Relaxed structures: Mg9La17Y

A second Y atom was put on La sites at different distances from the first, in Y-doped MgLa2. All runs used one cell of 27 atoms, in which the atoms and the lattice relaxed.

Mg9La17Y (I4mm), relaxed in r2SCAN:
{"group": "I4mm", "cell": {"a": 12.011, "c": 12.399}, "sites": [["La", "2a", 0, 0, 0.323], ["La", "8c", 0.1661, 0.1661, 0.8222], ["La", "8c", 0.1662, 0.1662, 0.513], ["La", "8d", 0, 0.3308, 0.0096], ["La", "8d", 0, 0.3308, 0.3215], ["Mg", "2a", 0, 0, 0.6672], ["Mg", "8c", 0.1648, 0.1648, 0.1643], ["Mg", "8d", 0, 0.3353, 0.6668], ["Y", "2a", 0, 0, 0.02]]}

Mg9La17Y (I4mm), relaxed in PBEsol:
{"group": "I4mm", "cell": {"a": 11.691, "c": 12.296}, "sites": [["La", "2a", 0, 0, 0.3221], ["La", "8c", 0.1656, 0.1656, 0.5099], ["La", "8c", 0.1659, 0.1659, 0.8251], ["La", "8d", 0, 0.3317, 0.3234], ["La", "8d", 0, 0.3321, 0.0084], ["Mg", "2a", 0, 0, 0.6681], ["Mg", "8c", 0.166, 0.166, 0.1643], ["Mg", "8d", 0, 0.334, 0.6669], ["Y", "2a", 0, 0, 0.0177]]}

Mg9La16Y2 (C2/m), close pair, relaxed in r2SCAN:
{"group": "C2/m", "cell": {"a": 12.419, "b": 16.908, "c": 10.483, "beta": 126.23}, "sites": [["La", "4i", 0.155, 0.5, 0.4997], ["La", "4i", 0.1771, 0.5, 0.1655], ["La", "8j", 0.0138, 0.3347, 0.8356], ["La", "8j", 0.1579, 0.1636, 0.4997], ["La", "8j", 0.1745, 0.1652, 0.1647], ["Mg", "2c", 0, 0, 0.5], ["Mg", "4h", 0, 0.3311, 0.5], ["Mg", "4i", 0.171, 0.5, 0.8365], ["Mg", "8j", 0.1629, 0.1655, 0.831], ["Y", "4i", 0.0194, 0, 0.8353]]}

Mg9La16Y2 (C2/m), close pair, relaxed in PBEsol:
{"group": "C2/m", "cell": {"a": 12.362, "b": 16.443, "c": 10.277, "beta": 126.89}, "sites": [["La", "4i", 0.1589, 0, 0.4999], ["La", "4i", 0.1766, 0, 0.1646], ["La", "8j", 0.0103, 0.165, 0.8348], ["La", "8j", 0.1588, 0.3351, 0.4997], ["La", "8j", 0.1731, 0.3345, 0.1656], ["Mg", "2d", 0, 0.5, 0.5], ["Mg", "4h", 0, 0.1675, 0.5], ["Mg", "4i", 0.1697, 0, 0.8338], ["Mg", "8j", 0.1638, 0.3338, 0.8324], ["Y", "4i", 0.0174, 0.5, 0.8369]]}

Mg9La16Y2 (Cm), far pair, relaxed in r2SCAN:
{"group": "Cm", "cell": {"a": 17.237, "b": 11.957, "c": 11.951, "beta": 133.81}, "sites": [["La", "2a", 0.0079, 0, 0.3431], ["La", "2a", 0.0083, 0, 0.0081], ["La", "2a", 0.325, 0, 0.3252], ["La", "2a", 0.3254, 0, 0.9902], ["La", "4b", 0.0094, 0.3311, 0.6781], ["La", "4b", 0.0107, 0.3346, 0.0103], ["La", "4b", 0.0128, 0.3311, 0.3459], ["La", "4b", 0.3206, 0.3311, 0.9875], ["La", "4b", 0.3226, 0.3346, 0.3231], ["La", "4b", 0.3239, 0.3311, 0.6553], ["Mg", "2a", 0.1662, 0.5, 0.334], ["Mg", "2a", 0.1667, 0.5, 0.6667], ["Mg", "2a", 0.1673, 0.5, 0.9994], ["Mg", "4b", 0.1652, 0.1632, 0.9981], ["Mg", "4b", 0.1666, 0.1625, 0.6667], ["Mg", "4b", 0.1681, 0.1632, 0.3352], ["Y", "2a", 0.021, 0, 0.6871], ["Y", "2a", 0.3123, 0, 0.6462]]}

Mg9La16Y2 (Cm), far pair, relaxed in PBEsol:
{"group": "Cm", "cell": {"a": 16.976, "b": 11.614, "c": 11.606, "beta": 133.05}, "sites": [["La", "2a", 0.0075, 0, 0.0073], ["La", "2a", 0.0111, 0, 0.3452], ["La", "2a", 0.3222, 0, 0.9882], ["La", "2a", 0.3259, 0, 0.326], ["La", "4b", 0.0057, 0.3359, 0.0055], ["La", "4b", 0.0072, 0.3332, 0.6764], ["La", "4b", 0.0093, 0.3335, 0.3413], ["La", "4b", 0.3241, 0.3335, 0.9921], ["La", "4b", 0.3261, 0.3332, 0.6569], ["La", "4b", 0.3276, 0.3359, 0.3278], ["Mg", "2a", 0.1663, 0.5, 0.0008], ["Mg", "2a", 0.1667, 0.5, 0.6667], ["Mg", "2a", 0.1669, 0.5, 0.3324], ["Mg", "4b", 0.1653, 0.1669, 0.0002], ["Mg", "4b", 0.1667, 0.1668, 0.6667], ["Mg", "4b", 0.168, 0.1669, 0.3331], ["Y", "2a", 0.0201, 0, 0.6871], ["Y", "2a", 0.3132, 0, 0.6463]]}
